Relaxed structures from a DFT study of the Ge vacancy at the 90° Shockley partial in Ge (Fd-3m)

They can include metastable forms and reference structures, such as a clean host or a free molecule. Learned potentials proposed many of the starting structures, and made any amorphous part.

The defect in the dipole's cell (Ge575, charge -1, net moment 1 μB), relaxed in r2SCAN:
575
Lattice="19.6782 -19.7375 0.0104 21.9969 19.7375 -0.0297 0 0 16.0607" pbc="T T T"
Ge 22.773 -16.016 0.008
Ge 22.689 -13.558 0.007
Ge 18.034 -12.746 0.007
Ge 24.968 -12.691 0.007
Ge 11.004 -10.304 0.011
Ge 18.016 -10.276 0.006
Ge 24.949 -10.248 0.006
Ge 20.342 -9.451 0.007
Ge 20.384 -6.988 0.01
Ge 27.279 -6.99 0.004
Ge 15.736 -6.161 0.002
Ge 22.712 -6.159 0.007
Ge 29.584 -6.199 0.027
Ge 8.612 -6.143 0.004
Ge 15.845 -3.689 0.005
Ge 22.834 -3.699 0.011
Ge 3.819 -2.876 0.011
Ge 18.221 -2.879 0.008
Ge 25.172 -2.87 0.003
Ge 18.544 -0.426 0.015
Ge 1.103 0.415 0.013
Ge 20.885 0.416 0
Ge 28.18 2.829 0.004
Ge 7.669 2.921 -0.007
Ge 21.165 2.87 0.008
Ge 14.361 3.02 0.018
Ge 30.589 3.574 0.039
Ge 23.513 3.7 0.009
Ge 16.666 3.764 0.006
Ge 30.638 6.08 0.016
Ge 16.723 6.2 0.003
Ge 23.615 6.162 0.003
Ge 32.984 6.923 -0.016
Ge 19.029 7.006 -0.001
Ge 25.957 6.973 0.006
Ge 25.983 9.443 -0.003
Ge 19.046 9.455 -0.007
Ge 14.447 10.281 -0.002
Ge 21.349 10.283 -0.011
Ge 28.318 10.256 0.002
Ge 14.408 12.724 0.007
Ge 21.308 12.741 -0.021
Ge 28.29 12.737 -0.012
Ge 23.614 13.565 -0.02
Ge 23.512 16.026 -0.027
Ge 29.641 -3.76 0.056
Ge 31.939 -2.987 0.125
Ge 3.475 -0.412 0.071
Ge 7.945 0.452 0.069
Ge 13.933 0.641 0.278
Ge 32.397 -0.637 0.733
Ge 11.61 0.649 1.306
Ge 34.733 -0.624 1.715
Ge 11.043 3.002 1.841
Ge 12.2 -6.083 1.941
Ge 12.238 -3.576 1.875
Ge 39.282 0.406 1.92
Ge 8.713 7.068 1.939
Ge 17.014 -16.861 1.999
Ge 19.314 -16.022 2.01
Ge 19.22 -13.563 2.011
Ge 26.12 -13.525 1.998
Ge 14.492 -12.801 2.012
Ge 21.525 -12.735 2.011
Ge 14.499 -10.302 2.006
Ge 21.5 -10.276 2.011
Ge 28.377 -10.248 1.985
Ge 16.839 -9.465 2.017
Ge 30.692 -9.498 2.004
Ge 9.837 -9.439 2.021
Ge 23.804 -9.439 2.014
Ge 30.688 -7.082 2.014
Ge 16.881 -6.984 2.022
Ge 23.839 -6.986 2.017
Ge 9.845 -6.927 2.008
Ge 19.229 -6.169 2.02
Ge 26.149 -6.167 2.011
Ge 5.029 -3.687 2.024
Ge 19.345 -3.701 2.026
Ge 26.246 -3.713 2.022
Ge 35.215 -3.01 1.988
Ge 21.698 -2.874 2.018
Ge 7.352 -2.825 2.038
Ge 14.687 -2.816 1.99
Ge 21.977 -0.417 2.016
Ge 28.771 -0.441 2.037
Ge 17.509 0.421 2.047
Ge 24.343 0.414 1.987
Ge 4.255 2.889 2.008
Ge 17.728 2.879 2.018
Ge 24.654 2.868 2.02
Ge 34.148 3.519 1.99
Ge 20.051 3.703 2.018
Ge 27.039 3.662 2.029
Ge 6.501 3.769 1.978
Ge 13.273 3.899 1.998
Ge 34.147 6.044 1.987
Ge 27.122 6.139 2.016
Ge 20.151 6.16 2.007
Ge 13.297 6.305 2.008
Ge 29.486 6.923 2.041
Ge 15.606 7.041 2.004
Ge 22.471 6.993 2.009
Ge 29.505 9.427 2.013
Ge 15.605 9.472 2.002
Ge 22.5 9.456 2
Ge 17.901 10.282 1.998
Ge 24.822 10.28 2.001
Ge 17.855 12.725 1.986
Ge 24.792 12.748 1.992
Ge 20.141 13.561 1.982
Ge 27.114 13.58 1.995
Ge 20.03 16.014 1.963
Ge 22.311 16.851 1.971
Ge 21.957 19.309 1.961
Ge 32.975 -6.287 2.082
Ge 32.964 -3.869 2.13
Ge 28.555 -2.91 2.056
Ge 15.19 -0.384 2.089
Ge 4.655 0.436 2.077
Ge 31.686 2.753 2.115
Ge 7.072 -0.354 2.192
Ge 31.058 0.353 2.474
Ge 11.748 -0.355 3.613
Ge 35.75 0.352 3.797
Ge 11.135 -2.763 3.91
Ge 38.157 -0.438 3.913
Ge 9.883 3.853 3.862
Ge 9.87 6.276 3.922
Ge 20.494 -16.851 4.017
Ge 22.776 -16.012 4.024
Ge 15.719 -13.586 4.013
Ge 22.681 -13.56 4.02
Ge 18.039 -12.752 4.018
Ge 24.97 -12.729 4.016
Ge 11.005 -10.304 4.024
Ge 18.02 -10.284 4.019
Ge 24.937 -10.284 4.017
Ge 20.342 -9.46 4.02
Ge 27.23 -9.466 4
Ge 13.334 -9.429 4.006
Ge 20.382 -6.997 4.023
Ge 27.237 -7.038 4.016
Ge 13.355 -6.923 3.984
Ge 29.547 -6.307 4.015
Ge 22.702 -6.165 4.024
Ge 8.682 -6.054 4.027
Ge 15.72 -6.13 4.028
Ge 29.571 -3.901 4.036
Ge 36.331 -3.77 4.018
Ge 22.814 -3.707 4.027
Ge 15.8 -3.647 4.037
Ge 8.669 -3.53 4.02
Ge 3.79 -2.885 4.017
Ge 18.199 -2.863 4.037
Ge 25.135 -2.884 4.027
Ge 3.446 -0.422 4.016
Ge 25.355 -0.425 4.032
Ge 1.109 0.421 3.978
Ge 27.665 0.381 4.024
Ge 35.473 2.822 3.967
Ge 14.297 2.91 3.984
Ge 21.171 2.872 4.029
Ge 7.615 3.017 4.012
Ge 16.612 3.71 4.019
Ge 23.518 3.701 4.029
Ge 37.794 3.682 3.975
Ge 16.7 6.165 4.012
Ge 23.623 6.168 4.018
Ge 32.994 6.923 4.008
Ge 19.012 6.98 4.012
Ge 25.967 6.986 4.021
Ge 12.159 7.068 4.016
Ge 19.036 9.432 4.001
Ge 12.154 9.485 4.021
Ge 26 9.465 4.01
Ge 14.469 10.234 4.028
Ge 21.338 10.271 4.005
Ge 28.34 10.295 4.014
Ge 21.3 12.73 3.992
Ge 28.336 12.794 4.001
Ge 16.719 13.523 4.006
Ge 23.602 13.557 3.994
Ge 23.492 16.015 3.98
Ge 18.895 16.849 3.979
Ge 31.803 -3.009 4.149
Ge 18.517 -0.41 4.1
Ge 14.047 0.447 4.07
Ge 20.89 0.416 4.062
Ge 28.163 2.816 4.065
Ge 30.639 6.082 4.082
Ge 14.455 12.653 4.05
Ge 30.606 3.58 4.155
Ge 8.04 0.627 4.297
Ge 31.225 -0.668 4.737
Ge 10.353 0.639 5.341
Ge 28.935 -0.651 5.819
Ge 34.895 -0.455 5.917
Ge 39.342 0.413 5.917
Ge 10.918 2.981 5.872
Ge 17.006 -16.862 6.019
Ge 19.309 -16.028 6.027
Ge 19.217 -13.567 6.03
Ge 26.115 -13.512 6.039
Ge 14.548 -12.743 6.022
Ge 21.522 -12.742 6.03
Ge 14.527 -10.264 6.011
Ge 21.492 -10.284 6.031
Ge 28.383 -10.26 6.002
Ge 23.795 -9.457 6.025
Ge 30.683 -9.464 6.035
Ge 9.838 -9.443 6.034
Ge 16.861 -9.446 6.025
Ge 16.898 -6.976 6.025
Ge 23.822 -7.009 6.032
Ge 30.681 -7.044 6.044
Ge 9.845 -6.936 6.031
Ge 19.241 -6.165 6.031
Ge 26.127 -6.205 6.025
Ge 12.196 -6.089 6.009
Ge 26.195 -3.769 6.037
Ge 5.005 -3.704 6.019
Ge 19.356 -3.703 6.034
Ge 12.228 -3.585 5.986
Ge 28.498 -3.033 6.029
Ge 21.704 -2.872 6.038
Ge 35.17 -2.926 6.002
Ge 7.31 -2.82 6.015
Ge 4.255 2.899 6.022
Ge 17.712 2.876 6.035
Ge 24.65 2.873 6.046
Ge 13.231 3.741 6.001
Ge 20.045 3.696 6.034
Ge 34.306 3.659 6.018
Ge 6.509 3.791 6.04
Ge 34.226 6.137 6.009
Ge 13.265 6.187 6.009
Ge 20.145 6.158 6.024
Ge 27.116 6.151 6.037
Ge 8.726 7.045 5.957
Ge 15.576 6.98 6.024
Ge 22.469 6.985 6.025
Ge 15.599 9.416 6.03
Ge 22.496 9.449 6.015
Ge 29.499 9.447 6.031
Ge 17.898 10.243 6.01
Ge 24.818 10.271 6.016
Ge 17.873 12.685 5.996
Ge 24.782 12.739 6.004
Ge 20.149 13.555 5.999
Ge 27.102 13.566 6.005
Ge 20.059 16.014 5.988
Ge 22.336 16.854 5.993
Ge 22.025 19.319 5.964
Ge 32.985 -6.283 6.056
Ge 32.959 -3.866 6.095
Ge 14.646 -2.813 6.073
Ge 6.785 -0.382 6.123
Ge 22.012 -0.421 6.064
Ge 4.473 0.43 6.056
Ge 17.346 0.429 6.114
Ge 24.35 0.419 6.072
Ge 31.985 2.793 6.138
Ge 27.023 3.679 6.058
Ge 29.471 6.954 6.065
Ge 14.912 -0.345 6.212
Ge 32.623 0.38 6.4
Ge 10.221 -0.388 7.622
Ge 10.852 -2.801 7.916
Ge 36.039 0.382 7.889
Ge 9.884 3.842 7.913
Ge 20.488 -16.854 8.04
Ge 22.772 -16.018 8.04
Ge 15.732 -13.564 8.037
Ge 22.687 -13.559 8.039
Ge 18.049 -12.735 8.04
Ge 24.967 -12.692 8.038
Ge 11.009 -10.298 8.042
Ge 18.024 -10.267 8.039
Ge 24.947 -10.25 8.037
Ge 13.347 -9.453 8.022
Ge 20.347 -9.447 8.04
Ge 27.249 -9.431 8.011
Ge 13.384 -6.964 8
Ge 20.386 -6.983 8.044
Ge 27.277 -6.991 8.031
Ge 15.741 -6.156 8.036
Ge 22.712 -6.158 8.043
Ge 29.584 -6.189 8.048
Ge 8.611 -6.142 8.035
Ge 36.333 -3.803 7.977
Ge 8.525 -3.664 8.024
Ge 15.85 -3.685 8.04
Ge 22.826 -3.695 8.049
Ge 3.82 -2.874 8.046
Ge 18.228 -2.875 8.046
Ge 25.159 -2.871 8.045
Ge 25.589 -0.431 8.01
Ge 38.336 -0.436 7.958
Ge 28.035 0.325 7.958
Ge 28.242 2.799 8.017
Ge 35.519 2.82 8.027
Ge 7.665 2.92 8.024
Ge 21.168 2.87 8.047
Ge 37.817 3.706 8.014
Ge 16.663 3.764 8.04
Ge 16.721 6.2 8.038
Ge 23.615 6.161 8.039
Ge 9.861 6.265 7.968
Ge 32.999 6.931 8.017
Ge 12.16 7.041 8.011
Ge 19.027 7.006 8.031
Ge 25.956 6.972 8.044
Ge 25.982 9.444 8.03
Ge 12.157 9.464 8.018
Ge 19.046 9.454 8.026
Ge 14.464 10.241 8.034
Ge 21.349 10.284 8.022
Ge 28.314 10.265 8.035
Ge 14.444 12.668 8.049
Ge 21.309 12.742 8.013
Ge 28.286 12.743 8.02
Ge 16.726 13.501 7.991
Ge 23.614 13.569 8.014
Ge 23.513 16.03 8.009
Ge 18.897 16.834 7.988
Ge 29.637 -3.746 8.068
Ge 31.959 -3.007 8.133
Ge 3.471 -0.411 8.109
Ge 18.558 -0.423 8.063
Ge 1.098 0.415 8.057
Ge 20.907 0.414 8.063
Ge 7.937 0.451 8.098
Ge 14.359 3.019 8.05
Ge 30.66 3.539 8.115
Ge 23.515 3.696 8.054
Ge 30.661 6.057 8.051
Ge 13.93 0.64 8.31
Ge 32.457 -0.648 8.642
Ge 11.604 0.648 9.336
Ge 34.77 -0.653 9.678
Ge 12.237 -3.576 9.906
Ge 11.04 3.001 9.872
Ge 17.023 -16.859 10.047
Ge 19.224 -13.56 10.047
Ge 26.12 -13.522 10.031
Ge 14.501 -12.794 10.043
Ge 21.528 -12.732 10.046
Ge 14.506 -10.296 10.037
Ge 21.503 -10.274 10.045
Ge 28.378 -10.241 10.016
Ge 16.844 -9.459 10.05
Ge 30.688 -9.481 10.036
Ge 23.807 -9.436 10.047
Ge 30.688 -7.059 10.044
Ge 23.846 -6.986 10.049
Ge 9.845 -6.926 10.039
Ge 26.154 -6.165 10.041
Ge 12.201 -6.082 9.972
Ge 26.256 -3.717 10.049
Ge 35.217 -3.038 9.988
Ge 14.686 -2.815 10.022
Ge 24.461 0.398 10.049
Ge 39.311 0.41 10.018
Ge 4.255 2.891 10.042
Ge 24.688 2.859 10.047
Ge 34.158 3.525 10.021
Ge 27.078 3.633 10.046
Ge 6.501 3.772 10.01
Ge 13.27 3.898 10.03
Ge 34.162 6.047 10.015
Ge 27.138 6.119 10.037
Ge 20.148 6.163 10.041
Ge 13.297 6.304 10.042
Ge 15.607 7.036 10.045
Ge 22.469 6.994 10.041
Ge 8.712 7.073 9.971
Ge 29.507 9.427 10.037
Ge 15.608 9.465 10.05
Ge 22.499 9.457 10.033
Ge 17.902 10.28 10.032
Ge 24.82 10.282 10.033
Ge 17.858 12.723 10.023
Ge 24.791 12.749 10.026
Ge 20.143 13.559 10.02
Ge 27.112 13.582 10.029
Ge 20.038 16.01 10.008
Ge 22.317 16.851 10.015
Ge 21.976 19.311 10.032
Ge 19.32 -16.019 10.05
Ge 9.839 -9.437 10.051
Ge 16.888 -6.978 10.055
Ge 32.986 -6.305 10.085
Ge 19.236 -6.163 10.055
Ge 5.027 -3.686 10.059
Ge 19.357 -3.695 10.065
Ge 21.716 -2.868 10.064
Ge 28.557 -2.911 10.083
Ge 7.351 -2.825 10.071
Ge 28.995 -0.49 10.075
Ge 15.186 -0.383 10.121
Ge 22.052 -0.418 10.067
Ge 4.652 0.437 10.114
Ge 17.504 0.424 10.081
Ge 17.726 2.881 10.052
Ge 20.049 3.705 10.052
Ge 29.495 6.922 10.057
Ge 32.963 -3.895 10.15
Ge 7.071 -0.354 10.225
Ge 31.775 2.583 10.15
Ge 31.356 0.03 10.7
Ge 11.744 -0.355 11.641
Ge 35.613 0.308 11.839
Ge 11.133 -2.764 11.941
Ge 9.883 3.855 11.893
Ge 15.709 -13.598 12.046
Ge 24.981 -12.711 12.049
Ge 24.957 -10.26 12.049
Ge 13.334 -9.431 12.035
Ge 27.252 -9.425 12.031
Ge 27.282 -6.984 12.044
Ge 13.356 -6.924 12.015
Ge 29.591 -6.203 12.045
Ge 29.711 -3.768 12.046
Ge 36.312 -3.772 12.039
Ge 31.89 -2.669 12
Ge 38.081 -0.448 11.966
Ge 1.122 0.426 12.035
Ge 35.449 2.793 11.999
Ge 14.296 2.91 12.014
Ge 7.616 3.019 12.044
Ge 23.53 3.697 12.047
Ge 37.775 3.666 12.014
Ge 23.627 6.166 12.043
Ge 9.87 6.279 11.953
Ge 32.995 6.921 12.028
Ge 19.01 6.984 12.045
Ge 25.973 6.978 12.037
Ge 12.157 7.074 12.045
Ge 19.034 9.436 12.037
Ge 12.15 9.493 12.05
Ge 26.003 9.459 12.034
Ge 21.337 10.271 12.039
Ge 28.342 10.292 12.039
Ge 21.299 12.729 12.029
Ge 28.337 12.791 12.03
Ge 16.706 13.525 12.037
Ge 23.602 13.555 12.029
Ge 23.492 16.013 12.021
Ge 18.877 16.849 12.012
Ge 20.502 -16.846 12.056
Ge 22.783 -16.003 12.059
Ge 22.691 -13.549 12.053
Ge 18.033 -12.757 12.052
Ge 11.008 -10.306 12.053
Ge 18.02 -10.287 12.052
Ge 20.345 -9.457 12.053
Ge 20.394 -6.993 12.056
Ge 22.72 -6.156 12.058
Ge 8.682 -6.055 12.057
Ge 15.72 -6.13 12.059
Ge 22.85 -3.697 12.067
Ge 15.801 -3.647 12.069
Ge 8.669 -3.532 12.051
Ge 3.79 -2.885 12.055
Ge 18.199 -2.862 12.068
Ge 25.187 -2.868 12.068
Ge 3.455 -0.421 12.062
Ge 18.522 -0.409 12.125
Ge 25.55 -0.425 12.101
Ge 14.04 0.447 12.099
Ge 20.902 0.416 12.08
Ge 27.953 0.355 12.11
Ge 28.217 2.816 12.086
Ge 21.179 2.872 12.054
Ge 30.633 3.563 12.114
Ge 16.609 3.712 12.053
Ge 30.652 6.069 12.082
Ge 16.699 6.166 12.05
Ge 14.461 10.253 12.065
Ge 14.433 12.677 12.087
Ge 8.043 0.629 12.328
Ge 10.356 0.64 13.372
Ge 34.522 -0.521 13.89
Ge 39.296 0.403 13.947
Ge 10.92 2.982 13.901
Ge 16.996 -16.868 14.05
Ge 14.51 -10.288 14.041
Ge 28.384 -10.251 14.031
Ge 12.194 -6.091 14.038
Ge 32.876 -3.743 14.032
Ge 12.226 -3.587 14.016
Ge 35.133 -2.927 14.019
Ge 7.313 -2.821 14.046
Ge 34.225 3.584 14.037
Ge 13.232 3.743 14.03
Ge 34.181 6.086 14.035
Ge 13.265 6.189 14.037
Ge 22.472 6.984 14.05
Ge 8.729 7.053 13.987
Ge 22.499 9.447 14.043
Ge 17.891 10.25 14.044
Ge 24.821 10.266 14.042
Ge 17.858 12.693 14.031
Ge 24.786 12.734 14.034
Ge 20.138 13.556 14.032
Ge 27.105 13.562 14.035
Ge 20.039 16.014 14.019
Ge 22.321 16.852 14.026
Ge 21.998 19.317 14.001
Ge 19.302 -16.029 14.06
Ge 19.217 -13.566 14.061
Ge 26.119 -13.506 14.069
Ge 14.514 -12.778 14.051
Ge 21.525 -12.734 14.062
Ge 21.504 -10.272 14.061
Ge 16.848 -9.461 14.055
Ge 30.681 -9.45 14.061
Ge 9.837 -9.447 14.062
Ge 23.813 -9.433 14.056
Ge 16.892 -6.986 14.054
Ge 23.859 -6.977 14.063
Ge 30.674 -7.027 14.067
Ge 9.844 -6.939 14.061
Ge 19.238 -6.171 14.059
Ge 32.942 -6.194 14.067
Ge 26.175 -6.147 14.057
Ge 5.01 -3.708 14.051
Ge 19.359 -3.707 14.061
Ge 26.306 -3.694 14.07
Ge 21.711 -2.873 14.064
Ge 28.649 -2.91 14.064
Ge 14.642 -2.814 14.101
Ge 29.262 -0.506 14.081
Ge 22.024 -0.421 14.073
Ge 4.488 0.434 14.091
Ge 17.337 0.429 14.133
Ge 24.37 0.418 14.06
Ge 31.862 2.716 14.13
Ge 4.262 2.902 14.055
Ge 17.713 2.874 14.062
Ge 24.656 2.873 14.064
Ge 20.046 3.697 14.057
Ge 27.028 3.681 14.061
Ge 6.514 3.796 14.071
Ge 20.147 6.159 14.052
Ge 27.116 6.151 14.057
Ge 29.473 6.946 14.069
Ge 15.573 6.991 14.057
Ge 15.589 9.432 14.066
Ge 29.5 9.44 14.052
Ge 6.795 -0.382 14.157
Ge 14.906 -0.346 14.237
Ge 31.988 0.209 14.453
Ge 10.227 -0.388 15.653
Ge 35.831 0.343 15.834
Ge 10.853 -2.801 15.946
Ge 38.2 -0.443 15.942
Ge 9.887 3.844 15.942
Ge 27.25 -9.429 16.042
Ge 13.38 -6.969 16.029
Ge 36.291 -3.791 16.01
Ge 25.51 -0.424 16.041
Ge 27.916 0.37 15.985
Ge 35.468 2.796 16.035
Ge 37.782 3.685 16.037
Ge 9.863 6.267 15.996
Ge 12.162 7.043 16.037
Ge 12.154 9.466 16.041
Ge 16.705 13.513 16.025
Ge 18.861 16.839 16.012
Ge 20.49 -16.855 16.066
Ge 15.711 -13.582 16.063
Ge 13.34 -9.46 16.051
Ge 8.527 -3.666 16.054
